Relaxed point defects in Sn2Ge2O7 (P-1)

Each is one defect in a periodic cell, named by the atoms that it adds and removes. Nearby atoms may have rearranged, and its site needn't be the most stable one. Unless it was free, the lattice is the bulk crystal's, which may come from another functional.

In in place of one Sn atom (Ge16InO56Sn15, charge -1), loosely relaxed in r2SCAN:
88
Lattice="5.8448 -6.8106 0.0316 7.8225 6.7548 0.0797 1.3254 1.9242 12.9476" pbc="T T T"
O 5.522 -2.016 0.138
O 6.507 4.788 0.175
O 4.747 -5.097 1.619
O 5.739 1.689 1.587
Ge 6.282 -1.771 1.674
Sn 9.709 -1.556 1.728
Sn 2.867 -1.524 1.686
Ge 7.26 5.035 1.712
Sn 6.751 -5.264 1.842
O 7.573 -0.568 1.819
Sn 7.736 1.513 1.844
O 2.948 0.846 1.877
O 9.77 0.83 1.941
O 8.564 6.221 1.861
O 6.964 -3.239 2.404
O 7.924 3.549 2.43
O 4.886 -1.193 2.634
Ge 4.314 1.73 2.583
O 11.708 -1.203 2.706
Ge 11.126 1.717 2.662
O 3.738 3.296 3.123
O 10.547 3.282 3.192
O 6.918 -5.353 3.914
O 7.864 1.431 3.912
O 2.686 -1.002 4.093
O 9.506 -1.045 4.149
O 4.784 1.049 4.268
O 11.547 1.033 4.369
Sn 7.762 -3.348 4.594
Sn 8.641 3.452 4.593
Sn 4.722 -1.113 4.65
Sn 11.536 -1.135 4.727
O 5.098 -3.114 4.79
O 6.765 -1.057 4.821
Ge 1.363 -0.024 4.799
Ge 8.189 -0.04 4.834
O 6.117 3.674 4.816
O 7.745 5.731 4.813
Ge 5.219 2.333 5.503
Ge 12.04 2.315 5.578
O 3.743 2.798 6.277
O 1.863 0.455 6.429
O 8.752 0.516 6.417
O 10.611 2.804 6.446
O 4.381 -0.893 6.58
O 6.284 1.44 6.601
O 11.187 -0.945 6.672
O 13.09 1.388 6.655
Ge 2.961 -0.45 7.489
Ge 9.748 -0.434 7.537
O 7.169 -3.81 8.247
O 8.798 -1.742 8.165
Ge 6.833 1.921 8.225
O 8.26 2.94 8.214
Ge 13.605 1.895 8.283
In 3.467 2.998 8.305
O 9.912 4.974 8.269
Sn 6.479 -1.624 8.433
Sn 10.284 2.985 8.406
Sn 7.264 5.193 8.495
O 3.459 0.764 8.72
O 10.256 0.832 8.746
O 5.567 2.931 8.942
O 12.272 2.853 8.986
O 7.2 0.451 9.128
O 8.087 7.221 9.154
O 11.219 -1.426 9.831
O 4.419 -1.485 10.005
Ge 3.847 0.115 10.419
Ge 10.684 0.126 10.445
O 3.292 3.021 10.396
O 10.103 3.057 10.43
O 7.103 -1.69 10.608
O 8.01 5.101 10.658
O 5.228 1.007 11.103
O 6.42 -4.345 11.227
Sn 7.263 0.337 11.193
O 12.045 0.971 11.187
Sn 5.278 3.383 11.241
Sn 8.232 7.147 11.225
Ge 7.753 -3.184 11.343
O 7.436 2.407 11.27
Sn 12.111 3.452 11.399
Ge 8.706 3.626 11.38
O 9.265 0.163 11.451
O 10.229 6.95 11.486
O 8.439 -2.873 12.909
O 9.46 3.914 12.917

In in place of one Sn atom (Ge16InO56Sn15, charge +1), loosely relaxed in r2SCAN:
88
Lattice="5.8448 -6.8106 0.0316 7.8225 6.7548 0.0797 1.3254 1.9242 12.9476" pbc="T T T"
O 5.527 -2.018 0.174
O 6.559 4.799 0.16
O 4.842 -5.143 1.628
O 5.812 1.648 1.619
Ge 6.411 -1.857 1.672
O 7.698 -0.635 1.747
Ge 7.39 4.948 1.685
Sn 6.843 -5.353 1.835
Sn 3.018 -1.555 1.837
O 3.065 0.766 1.834
Sn 7.812 1.446 1.824
O 8.696 6.143 1.802
Sn 9.83 -1.556 1.864
O 9.896 0.774 1.877
O 7.136 -3.331 2.379
O 8.102 3.467 2.392
O 5.086 -1.259 2.709
Ge 4.427 1.545 2.655
Ge 11.265 1.521 2.726
O 11.903 -1.275 2.757
O 3.971 2.995 3.576
O 10.818 2.95 3.675
O 7.055 -5.527 3.901
O 7.949 1.299 3.872
O 2.896 -1.146 4.108
O 9.675 -1.097 4.113
O 4.891 0.856 4.343
O 11.754 0.826 4.402
Sn 7.69 -3.497 4.69
Sn 8.599 3.296 4.708
Sn 4.947 -1.177 4.762
Sn 11.71 -1.198 4.805
Ge 1.578 -0.159 4.834
Ge 8.363 -0.117 4.849
O 5.271 -3.154 4.921
O 6.252 3.634 4.911
O 6.974 -1.176 4.979
O 7.93 5.646 5.078
Ge 5.043 2.411 5.343
Ge 11.894 2.369 5.407
O 2.385 0.371 6.32
O 3.688 3.036 6.26
O 8.909 0.533 6.395
O 10.592 2.978 6.417
O 6.042 1.487 6.571
O 11.144 -1.096 6.731
O 12.916 1.453 6.657
O 4.819 -1.095 6.89
Ge 3.251 -0.52 7.63
Ge 9.781 -0.454 7.65
O 8.443 -1.577 8.075
Ge 6.611 2.022 8.14
O 8.043 3.044 8.134
O 6.772 -3.421 8.155
In 3.253 3.15 8.243
O 9.855 5.069 8.21
Ge 13.35 2.048 8.251
Sn 10.08 3.062 8.335
Sn 7.308 5.377 8.314
Sn 6.352 -1.447 8.553
O 3.324 0.969 8.667
O 10.026 1.018 8.724
O 5.376 2.99 8.963
O 6.897 0.493 9.067
O 12.048 2.946 9.055
O 8.037 7.437 9.135
O 10.871 -1.192 9.386
O 4.466 -1.134 9.44
Ge 3.803 0.319 10.311
O 3.086 3.078 10.323
Ge 10.519 0.25 10.356
O 9.901 3.124 10.373
O 6.915 -1.638 10.613
O 7.824 5.182 10.641
Sn 5.165 3.445 11.12
Sn 7.153 0.423 11.237
O 11.909 0.988 11.179
O 5.123 1.088 11.195
O 7.287 2.478 11.237
Sn 8.209 7.173 11.2
Ge 7.611 -3.136 11.379
O 9.137 0.191 11.403
O 14.127 2.424 11.374
Sn 11.915 3.251 11.358
Ge 8.556 3.714 11.372
O 10.207 6.813 11.351
O 8.438 -2.89 12.882
O 9.436 3.848 12.869

In in place of one Sn atom (Ge16InO56Sn15, charge +3), loosely relaxed in r2SCAN:
88
Lattice="5.8448 -6.8106 0.0316 7.8225 6.7548 0.0797 1.3254 1.9242 12.9476" pbc="T T T"
O 5.542 -2.017 0.19
O 6.577 4.854 0.205
O 4.912 -5.146 1.668
Ge 6.455 -1.822 1.652
Sn 9.971 -1.465 1.722
O 7.751 -0.626 1.722
O 5.815 1.747 1.686
Ge 7.449 4.914 1.713
Sn 6.888 -5.394 1.824
O 3.071 0.727 1.832
Sn 7.822 1.451 1.831
Sn 3.033 -1.622 1.871
O 9.955 0.796 1.901
O 8.756 6.114 1.898
O 7.157 -3.313 2.437
O 8.177 3.436 2.411
O 5.148 -1.251 2.738
Ge 4.423 1.489 2.665
O 11.96 -1.314 2.772
Ge 11.33 1.525 2.755
O 3.782 2.923 3.586
O 10.948 2.966 3.724
O 7.95 1.207 3.883
O 1.315 1.371 3.978
O 2.952 -1.166 4.132
O 9.772 -1.175 4.07
O 4.908 0.854 4.349
O 11.814 0.795 4.412
Sn 7.687 -3.477 4.47
O 7.183 -1.458 4.841
Sn 5.007 -1.229 4.765
Sn 11.772 -1.232 4.815
Ge 8.485 -0.205 4.793
Sn 8.647 3.228 4.769
O 5.503 -3.258 4.908
Ge 1.655 -0.164 4.895
O 6.117 3.583 4.953
O 8.012 5.619 5.038
Ge 4.809 2.447 5.322
Ge 12.007 2.318 5.427
O 3.228 3.09 6.041
O 2.524 0.389 6.318
O 8.838 0.46 6.379
O 10.671 2.954 6.38
O 11.132 -1.094 6.726
O 12.997 1.422 6.683
O 5.562 1.582 6.72
O 4.905 -1.146 6.837
Ge 3.34 -0.537 7.651
Ge 9.779 -0.446 7.671
O 7.989 3.006 7.933
O 8.459 -1.591 8.098
Ge 6.513 2.072 8.132
O 9.879 5.073 8.103
O 6.756 -3.417 8.179
In 3.184 3.125 8.224
Ge 13.33 2.056 8.293
Sn 10.029 3.085 8.293
Sn 7.223 5.411 8.376
Sn 6.381 -1.437 8.578
O 3.292 0.992 8.663
O 9.966 1.054 8.707
O 6.853 0.531 9.029
O 12.004 2.956 9.04
O 5.315 3.088 8.965
O 7.992 7.44 9.175
O 4.444 -1.079 9.349
O 10.889 -1.1 9.368
Ge 3.772 0.351 10.308
O 3.052 3.099 10.333
O 9.847 3.167 10.336
Ge 10.494 0.326 10.355
O 6.885 -1.608 10.629
O 7.779 5.214 10.689
Sn 5.115 3.472 11.14
Sn 7.128 0.455 11.233
O 11.873 1.043 11.215
O 5.104 1.093 11.195
O 7.246 2.506 11.22
Sn 8.194 7.202 11.229
Sn 11.873 3.297 11.335
Ge 7.591 -3.112 11.399
O 9.108 0.214 11.39
O 14.1 2.455 11.407
Ge 8.523 3.734 11.377
O 10.191 6.812 11.356
O 8.443 -2.861 12.9
O 9.423 3.821 12.871

In in place of one Sn atom (Ge16InO56Sn15, atomic moments summing to 0.9 μB), loosely relaxed in r2SCAN:
88
Lattice="5.8448 -6.8106 0.0316 7.8225 6.7548 0.0797 1.3254 1.9242 12.9476" pbc="T T T"
O 5.523 -2.005 0.167
O 6.543 4.787 0.172
O 4.818 -5.121 1.623
O 5.81 1.652 1.613
Ge 6.388 -1.839 1.672
Ge 7.374 4.955 1.693
Sn 6.821 -5.324 1.83
Sn 2.981 -1.526 1.822
O 7.677 -0.622 1.761
O 3.049 0.786 1.829
Sn 7.809 1.456 1.836
O 8.667 6.167 1.793
Sn 9.802 -1.569 1.871
O 9.881 0.779 1.888
O 7.116 -3.307 2.375
O 8.095 3.48 2.401
Ge 4.413 1.578 2.641
O 11.871 -1.272 2.747
O 5.046 -1.248 2.696
Ge 11.243 1.546 2.726
O 3.959 3.039 3.524
O 10.795 2.979 3.662
O 7.004 -5.487 3.885
O 7.95 1.309 3.889
O 2.833 -1.093 4.086
O 9.644 -1.097 4.119
O 4.884 0.877 4.319
O 11.73 0.837 4.395
Sn 7.687 -3.472 4.707
Sn 4.883 -1.175 4.739
Sn 8.609 3.311 4.726
Sn 11.683 -1.201 4.79
Ge 1.511 -0.118 4.822
O 5.262 -3.158 4.885
Ge 8.334 -0.117 4.869
O 6.251 3.626 4.883
O 6.925 -1.152 4.959
O 7.893 5.637 4.99
Ge 5.088 2.385 5.362
Ge 11.912 2.362 5.421
O 3.723 2.992 6.252
O 2.148 0.434 6.37
O 8.919 0.499 6.414
O 10.593 2.956 6.412
O 6.096 1.47 6.583
O 4.552 -1.052 6.722
O 11.192 -1.084 6.722
O 12.924 1.441 6.655
Ge 3.124 -0.483 7.601
Ge 9.835 -0.468 7.662
O 8.59 -1.631 8.134
O 8.093 3.015 8.126
O 6.92 -3.581 8.199
Ge 6.664 1.995 8.167
Ge 13.423 2.003 8.248
In 3.299 3.111 8.25
O 9.793 5.052 8.21
Sn 10.124 3.058 8.34
Sn 7.315 5.334 8.342
Sn 6.401 -1.479 8.495
O 3.266 0.973 8.676
O 10.082 1.009 8.73
O 12.111 2.93 9.034
O 5.417 2.973 8.968
O 6.998 0.516 9.124
O 8.001 7.369 9.156
O 10.975 -1.178 9.428
O 4.389 -1.143 9.42
Ge 3.791 0.296 10.306
Ge 10.563 0.257 10.377
O 3.138 3.074 10.354
O 9.942 3.122 10.378
O 6.922 -1.648 10.625
O 7.852 5.162 10.666
Sn 5.189 3.418 11.138
Sn 7.177 0.408 11.223
O 11.934 1.016 11.211
O 5.128 1.073 11.175
Sn 8.207 7.165 11.215
O 6.334 -4.337 11.297
O 7.324 2.464 11.278
Sn 11.984 3.299 11.31
Ge 7.64 -3.137 11.368
O 9.173 0.181 11.414
Ge 8.59 3.697 11.385
O 10.205 6.854 11.389
O 8.438 -2.877 12.888
O 9.459 3.856 12.886

In in place of one Sn atom (Ge16InO56Sn15, charge +2, atomic moments summing to 0.9 μB), loosely relaxed in r2SCAN:
88
Lattice="5.8448 -6.8106 0.0316 7.8225 6.7548 0.0797 1.3254 1.9242 12.9476" pbc="T T T"
O 5.544 -2.03 0.182
O 6.578 4.814 0.176
O 4.874 -5.129 1.659
Ge 6.43 -1.836 1.667
O 7.715 -0.619 1.73
O 5.803 1.714 1.662
Ge 7.413 4.936 1.701
Sn 6.862 -5.373 1.831
Sn 9.889 -1.481 1.776
O 3.062 0.746 1.833
Sn 7.805 1.461 1.832
Sn 3.021 -1.587 1.856
O 9.919 0.793 1.888
O 8.719 6.133 1.855
O 7.152 -3.316 2.42
O 8.132 3.46 2.415
O 5.11 -1.252 2.719
Ge 4.413 1.517 2.668
Ge 11.289 1.531 2.744
O 11.92 -1.281 2.755
O 3.847 2.953 3.591
O 10.856 2.96 3.702
O 1.276 1.333 3.924
O 7.942 1.259 3.881
O 2.925 -1.152 4.118
O 9.712 -1.132 4.084
O 4.902 0.853 4.349
O 11.774 0.816 4.41
Sn 7.712 -3.485 4.544
Sn 8.611 3.265 4.74
Sn 4.98 -1.209 4.764
Sn 11.729 -1.211 4.801
Ge 8.418 -0.156 4.825
O 5.378 -3.211 4.896
O 7.074 -1.322 4.895
Ge 1.614 -0.165 4.862
O 6.186 3.607 4.906
O 7.964 5.631 5.025
Ge 11.946 2.349 5.422
Ge 4.953 2.418 5.353
O 3.481 3.043 6.16
O 2.428 0.363 6.333
O 8.885 0.501 6.389
O 10.642 2.995 6.407
O 5.873 1.511 6.63
O 11.13 -1.122 6.719
O 12.945 1.432 6.672
O 4.856 -1.128 6.864
Ge 3.295 -0.54 7.644
Ge 9.789 -0.458 7.66
O 8.45 -1.582 8.082
Ge 6.583 2.04 8.15
O 8.029 3.037 8.074
O 6.769 -3.421 8.153
In 3.22 3.137 8.23
O 9.867 5.067 8.19
Ge 13.349 2.046 8.27
Sn 10.071 3.068 8.325
Sn 7.3 5.392 8.339
Sn 6.372 -1.444 8.564
O 3.336 0.977 8.656
O 10.014 1.031 8.712
O 5.347 3.029 8.951
O 6.891 0.506 9.058
O 12.041 2.944 9.057
O 8.04 7.439 9.152
O 10.879 -1.157 9.37
O 4.462 -1.116 9.396
Ge 3.803 0.332 10.305
O 3.075 3.082 10.325
Ge 10.518 0.278 10.353
O 9.888 3.128 10.366
O 6.907 -1.629 10.62
O 7.82 5.192 10.649
Sn 5.149 3.456 11.117
Sn 7.153 0.433 11.238
O 11.907 1 11.191
O 5.126 1.088 11.192
O 7.276 2.487 11.232
Sn 8.217 7.181 11.211
Sn 11.91 3.261 11.35
O 10.214 6.813 11.349
Ge 7.61 -3.127 11.389
O 9.136 0.2 11.399
O 14.125 2.433 11.397
Ge 8.55 3.719 11.374
O 8.443 -2.873 12.894
O 9.423 3.849 12.877

One interstitial Cu atom (CuGe16O56Sn16, charge +1), loosely relaxed in r2SCAN:
89
Lattice="5.8448 -6.8106 0.0316 7.8225 6.7548 0.0797 1.3254 1.9242 12.9476" pbc="T T T"
Cu 3.453 -0.018 0.034
O 5.576 -2.007 0.157
O 6.5 4.808 0.183
O 4.799 -5.127 1.583
O 5.773 1.675 1.613
Ge 6.342 -1.829 1.703
O 3.049 0.967 1.71
Ge 7.31 5.024 1.708
Sn 6.798 -5.32 1.827
O 7.609 -0.593 1.848
Sn 7.768 1.492 1.842
O 8.648 6.172 1.834
Sn 2.881 -1.906 1.875
Sn 9.72 -1.508 1.851
O 9.829 0.741 1.907
O 7.078 -3.298 2.416
O 7.966 3.528 2.435
O 4.916 -1.331 2.662
O 11.789 -1.191 2.735
Ge 11.206 1.581 2.663
Ge 4.385 1.655 2.658
O 10.584 3.129 3.21
O 3.954 3.075 3.629
O 7.016 -5.465 3.889
O 7.889 1.375 3.9
O 2.746 -1.105 4.062
O 9.579 -1.051 4.16
O 4.832 0.885 4.312
O 11.645 0.971 4.37
Sn 7.6 -3.445 4.69
Sn 4.765 -1.182 4.691
Sn 8.53 3.381 4.709
O 5.12 -3.198 4.775
O 6.814 -1.163 4.803
Sn 11.63 -1.143 4.757
Ge 1.479 -0.095 4.848
Ge 8.205 -0.103 4.816
O 7.836 5.687 4.925
O 6.217 3.688 4.952
Ge 5.058 2.401 5.364
Ge 12.074 2.244 5.603
O 2.106 0.404 6.422
O 10.608 2.649 6.446
O 3.739 2.989 6.36
O 8.63 0.439 6.454
O 4.442 -1.094 6.647
O 6.077 1.491 6.583
O 11.237 -0.811 6.672
O 13.217 1.401 6.661
Ge 9.77 -0.404 7.514
Ge 3.123 -0.505 7.644
O 9.785 4.963 8.134
O 7.21 -3.753 8.236
Ge 6.703 1.991 8.157
O 8.167 2.967 8.166
O 8.904 -1.718 8.263
Sn 6.424 -1.47 8.347
Ge 13.642 1.942 8.299
Sn 3.414 3.076 8.316
Sn 10.22 2.983 8.362
Sn 7.477 5.269 8.375
O 10.203 0.868 8.747
O 3.346 1.009 8.697
O 5.434 2.998 8.944
O 12.269 2.891 8.957
O 7.012 0.549 9.147
O 8.117 7.277 9.186
O 4.229 -1.177 9.373
O 11.261 -1.292 9.909
Ge 3.802 0.241 10.349
O 3.267 3.222 10.346
O 10.062 3.032 10.382
Ge 10.645 0.257 10.454
O 6.952 -1.617 10.621
O 8.04 5.124 10.651
Sn 5.304 3.798 11.13
O 6.42 -4.322 11.195
Sn 7.235 0.406 11.207
O 12.023 1.097 11.209
O 7.361 2.481 11.247
Sn 8.243 7.159 11.243
Ge 7.687 -3.086 11.336
O 5.141 0.925 11.295
Sn 12.131 3.342 11.272
Ge 8.697 3.629 11.377
O 9.232 0.221 11.457
O 10.237 6.973 11.475
O 8.453 -2.899 12.881
O 9.509 3.841 12.902

One interstitial Cu atom (CuGe16O56Sn16, charge +3), relaxed in r2SCAN:
89
Lattice="5.8448 -6.8106 0.0316 7.8225 6.7548 0.0797 1.3254 1.9242 12.9476" pbc="T T T"
O 5.576 -1.994 0.171
O 6.531 4.848 0.224
O 4.854 -5.105 1.626
Ge 6.4 -1.81 1.675
Sn 9.861 -1.401 1.704
O 3.051 0.936 1.687
O 5.771 1.774 1.677
Ge 7.379 5 1.733
Sn 6.828 -5.345 1.81
O 7.662 -0.585 1.831
Sn 7.774 1.5 1.843
O 9.884 0.797 1.934
O 8.703 6.165 1.935
Sn 2.911 -1.913 1.956
O 7.138 -3.292 2.441
O 8.061 3.504 2.45
O 5.012 -1.368 2.723
O 11.858 -1.208 2.744
Ge 4.373 1.581 2.664
Ge 11.266 1.606 2.711
O 10.742 3.159 3.339
O 3.767 2.981 3.653
O 7.848 1.276 3.902
O 7.144 -5.398 3.991
O 2.822 -1.099 4.068
O 9.679 -1.118 4.102
O 4.855 0.864 4.319
O 11.724 0.951 4.394
Sn 7.668 -3.45 4.488
Sn 4.851 -1.251 4.726
O 7.075 -1.446 4.834
Sn 11.693 -1.157 4.762
Ge 8.347 -0.168 4.774
Sn 8.492 3.302 4.782
O 5.433 -3.295 4.887
Ge 1.558 -0.122 4.896
O 6.119 3.641 4.923
O 7.908 5.662 4.931
Ge 4.891 2.425 5.348
Ge 12.161 2.212 5.63
O 3.361 3.037 6.148
O 2.222 0.399 6.428
O 8.68 0.455 6.395
O 10.707 2.778 6.399
O 4.507 -1.186 6.656
O 11.222 -0.899 6.669
O 13.192 1.303 6.736
O 5.783 1.547 6.661
Ge 9.781 -0.406 7.51
Ge 3.186 -0.54 7.678
O 8.112 2.96 8.028
O 9.776 4.969 8.103
O 7.117 -3.701 8.166
O 8.838 -1.709 8.185
Ge 6.609 2.046 8.156
Ge 13.584 1.949 8.347
Sn 10.174 2.987 8.326
Sn 3.307 3.092 8.269
Sn 6.408 -1.433 8.38
Sn 7.481 5.314 8.39
O 10.18 0.887 8.719
O 3.312 1.054 8.674
O 5.333 3.065 8.904
O 12.213 2.901 8.982
O 6.945 0.597 9.127
O 8.12 7.3 9.226
O 4.208 -1.094 9.303
O 11.184 -1.267 9.88
Ge 3.761 0.303 10.334
O 3.188 3.263 10.311
Ge 10.607 0.286 10.449
O 9.994 3.04 10.352
O 6.903 -1.584 10.628
O 7.991 5.146 10.678
Sn 5.213 3.829 11.094
O 6.377 -4.303 11.221
Sn 7.205 0.435 11.198
O 11.981 1.101 11.239
O 7.301 2.5 11.227
Ge 7.637 -3.058 11.345
O 5.113 0.913 11.296
Sn 12.062 3.329 11.282
Sn 8.223 7.172 11.269
O 9.192 0.238 11.449
Ge 8.647 3.636 11.374
O 10.221 6.978 11.477
O 8.446 -2.876 12.878
O 9.479 3.807 12.897
Cu 4.744 1.855 12.97

One interstitial Cu atom (CuGe16O56Sn16, charge +2, atomic moments summing to 0.9 μB), loosely relaxed in r2SCAN:
89
Lattice="5.8448 -6.8106 0.0316 7.8225 6.7548 0.0797 1.3254 1.9242 12.9476" pbc="T T T"
Cu 3.455 -0.016 0.03
O 5.541 -1.961 0.168
O 6.499 4.814 0.187
O 4.816 -5.165 1.541
O 5.778 1.67 1.594
Ge 6.348 -1.818 1.702
O 3.073 0.957 1.698
Ge 7.311 5.02 1.709
Sn 6.803 -5.317 1.82
Sn 9.73 -1.487 1.839
O 7.615 -0.589 1.847
Sn 7.775 1.495 1.841
Sn 2.9 -1.785 1.926
O 9.833 0.756 1.905
O 8.678 6.146 1.853
O 7.073 -3.298 2.4
O 7.954 3.526 2.444
Ge 11.221 1.611 2.616
O 4.924 -1.311 2.67
O 11.799 -1.171 2.732
Ge 4.407 1.663 2.658
O 10.604 3.2 3.051
O 3.95 3.073 3.625
O 7.026 -5.464 3.871
O 7.885 1.378 3.903
O 2.757 -1.083 4.041
O 9.582 -1.046 4.159
O 4.847 0.893 4.312
O 11.617 1.02 4.339
Sn 7.609 -3.438 4.679
Sn 4.785 -1.172 4.707
Sn 11.622 -1.115 4.746
Sn 8.478 3.39 4.7
O 5.097 -3.19 4.755
O 6.827 -1.166 4.797
Ge 1.474 -0.088 4.842
Ge 8.213 -0.097 4.822
O 6.222 3.699 4.944
O 7.833 5.691 4.92
Ge 5.062 2.411 5.363
Ge 12.07 2.253 5.605
O 3.736 2.999 6.348
O 2.112 0.392 6.413
O 8.621 0.43 6.471
O 10.601 2.637 6.456
O 13.225 1.408 6.647
O 6.069 1.503 6.593
O 4.444 -1.105 6.659
O 11.245 -0.799 6.662
Ge 9.776 -0.415 7.512
Ge 3.117 -0.515 7.644
O 9.781 4.95 8.142
O 7.197 -3.751 8.242
Ge 6.707 1.984 8.164
O 8.17 2.96 8.166
O 8.929 -1.726 8.284
Ge 13.634 1.935 8.295
Sn 3.393 3.066 8.3
Sn 6.418 -1.477 8.358
Sn 10.225 2.953 8.372
Sn 7.527 5.259 8.386
O 3.334 1 8.697
O 10.23 0.818 8.78
O 12.266 2.884 8.959
O 5.423 2.978 8.964
O 7.002 0.549 9.165
O 8.12 7.272 9.183
O 4.233 -1.179 9.38
O 11.244 -1.361 10.068
Ge 3.78 0.231 10.349
O 3.258 3.203 10.337
O 10.05 3.013 10.386
Ge 10.631 0.229 10.502
O 6.959 -1.616 10.636
O 8.051 5.127 10.643
Sn 5.281 3.68 11.079
O 6.414 -4.325 11.192
Sn 7.232 0.403 11.214
O 12.02 1.084 11.213
O 7.329 2.507 11.23
Sn 8.235 7.158 11.246
Ge 7.681 -3.096 11.337
O 5.119 0.936 11.303
Sn 12.121 3.326 11.279
Ge 8.696 3.634 11.378
O 9.216 0.254 11.499
O 10.232 6.98 11.493
O 8.49 -2.947 12.869
O 9.507 3.84 12.899

One O vacancy (Ge16O55Sn16), relaxed in r2SCAN:
87
Lattice="5.8448 -6.8106 0.0316 7.8225 6.7548 0.0797 1.3254 1.9242 12.9476" pbc="T T T"
O 5.532 -2.015 0.146
O 6.501 4.767 0.158
O 4.722 -5.073 1.54
Sn 6.746 -5.259 1.628
O 5.736 1.695 1.624
Ge 6.269 -1.725 1.681
Sn 2.864 -1.575 1.687
Sn 9.706 -1.524 1.726
O 2.948 0.922 1.719
Ge 7.252 5.03 1.696
O 7.577 -0.551 1.83
O 8.566 6.216 1.78
O 9.769 0.836 1.939
Sn 7.734 1.523 1.864
O 6.954 -3.248 2.307
O 7.916 3.555 2.442
O 4.872 -1.16 2.635
Ge 11.132 1.725 2.642
Ge 4.279 1.762 2.569
O 11.711 -1.191 2.693
O 3.704 3.321 3.122
O 10.54 3.283 3.185
O 6.905 -5.369 3.764
O 7.875 1.429 3.941
O 2.686 -0.98 4.043
O 9.515 -1.023 4.157
O 11.572 1.048 4.343
O 4.689 1.091 4.301
Sn 7.656 -3.382 4.498
Sn 8.63 3.45 4.601
Sn 4.706 -1.079 4.657
Sn 11.537 -1.115 4.716
Ge 1.35 0.003 4.72
O 5.07 -3.092 4.776
O 6.755 -1.074 4.762
O 6.058 3.689 4.842
O 7.746 5.733 4.782
Ge 8.181 -0.057 4.852
Ge 5.169 2.356 5.543
Ge 12.033 2.322 5.566
O 1.876 0.462 6.359
O 8.671 0.405 6.494
O 10.588 2.735 6.451
O 3.756 2.801 6.463
O 4.398 -0.872 6.608
O 13.144 1.428 6.614
O 6.277 1.455 6.594
O 11.221 -0.885 6.665
Ge 2.942 -0.424 7.465
Ge 9.777 -0.478 7.559
O 7.25 -3.858 8.225
Ge 6.799 1.906 8.229
O 9.905 4.976 8.234
O 8.921 -1.811 8.286
Ge 13.642 1.888 8.257
O 8.23 2.923 8.279
Sn 3.428 2.994 8.435
Sn 10.286 2.968 8.404
Sn 7.338 5.206 8.496
Sn 6.349 -1.624 8.573
O 3.409 0.818 8.725
O 10.256 0.799 8.772
O 12.316 2.867 8.947
O 5.47 2.873 8.96
O 7.131 0.428 9.144
O 8.117 7.222 9.141
O 4.46 -1.431 9.917
O 11.296 -1.447 9.92
Ge 3.868 0.135 10.431
O 10.132 3.05 10.421
Ge 10.706 0.11 10.469
O 3.266 3.092 10.484
O 8.075 5.113 10.642
O 7.11 -1.711 10.744
O 5.232 1.029 11.133
O 6.465 -4.34 11.202
Sn 7.277 0.34 11.21
O 12.067 1.006 11.169
O 7.44 2.427 11.236
Sn 8.266 7.159 11.224
Sn 5.329 3.403 11.297
Sn 12.166 3.366 11.403
Ge 8.736 3.629 11.373
O 9.282 0.157 11.473
O 10.259 6.941 11.499
Ge 7.773 -3.162 11.659
O 9.462 3.887 12.925

One O vacancy (Ge16O55Sn16, charge +2), loosely relaxed in r2SCAN:
87
Lattice="5.8448 -6.8106 0.0316 7.8225 6.7548 0.0797 1.3254 1.9242 12.9476" pbc="T T T"
O 5.582 -2.107 0.144
O 6.512 4.841 0.181
O 4.844 -5.135 1.561
Ge 6.384 -1.834 1.669
O 3.014 1.034 1.673
O 5.761 1.703 1.659
Ge 7.346 5.011 1.699
Sn 6.839 -5.351 1.791
Sn 3 -1.831 1.81
O 7.649 -0.596 1.76
Sn 7.756 1.482 1.849
O 8.694 6.156 1.786
Sn 9.792 -1.465 1.854
O 9.871 0.755 1.872
O 7.13 -3.33 2.332
O 7.986 3.51 2.425
Ge 11.239 1.6 2.649
O 5.016 -1.311 2.676
Ge 4.347 1.631 2.658
O 11.866 -1.173 2.76
O 10.651 3.155 3.186
O 3.931 3.026 3.711
O 7.046 -5.504 3.88
O 7.948 1.341 3.901
O 2.859 -1.138 4.07
O 9.651 -1.044 4.149
O 4.827 0.878 4.33
O 11.665 0.988 4.379
Sn 7.633 -3.481 4.663
Sn 4.885 -1.16 4.726
Sn 8.571 3.356 4.662
O 5.166 -3.172 4.82
Sn 11.681 -1.127 4.787
Ge 1.577 -0.133 4.821
O 6.921 -1.179 4.852
Ge 8.309 -0.099 4.871
O 6.209 3.694 4.976
O 7.899 5.708 5.036
Ge 4.983 2.451 5.349
Ge 12.052 2.283 5.594
O 2.436 0.366 6.301
O 10.623 2.797 6.441
O 3.684 3.07 6.417
O 8.743 0.448 6.492
O 5.99 1.486 6.545
O 11.202 -0.899 6.718
O 13.153 1.415 6.702
O 4.841 -1.14 6.872
Ge 3.288 -0.532 7.629
Ge 9.792 -0.452 7.668
Ge 6.619 1.981 8.101
O 9.875 5.04 8.141
O 6.911 -3.485 8.195
O 8.55 -1.668 8.173
O 8.046 3.003 8.158
Ge 13.46 2 8.344
Sn 7.319 5.34 8.324
Sn 10.103 3.046 8.351
Sn 3.288 3.134 8.361
Sn 6.355 -1.51 8.616
O 3.298 1.007 8.676
O 10.026 1.006 8.758
O 6.907 0.448 9.03
O 5.345 2.942 8.952
O 12.138 2.963 9.022
O 8.086 7.351 9.164
O 10.949 -1.197 9.375
O 4.423 -1.1 9.383
Ge 3.799 0.32 10.331
Ge 10.557 0.22 10.366
O 3.099 3.123 10.381
O 9.963 3.134 10.381
O 6.899 -1.675 10.638
O 7.842 5.156 10.662
O 6.352 -4.344 11.188
Sn 7.189 0.365 11.214
O 11.939 0.984 11.171
O 5.155 1.072 11.17
O 7.333 2.435 11.214
Sn 5.247 3.372 11.182
Sn 8.227 7.156 11.231
O 9.174 0.128 11.409
Sn 12.009 3.216 11.391
Ge 8.598 3.693 11.373
O 10.226 6.798 11.385
Ge 7.653 -3.135 11.652
O 9.418 3.852 12.897
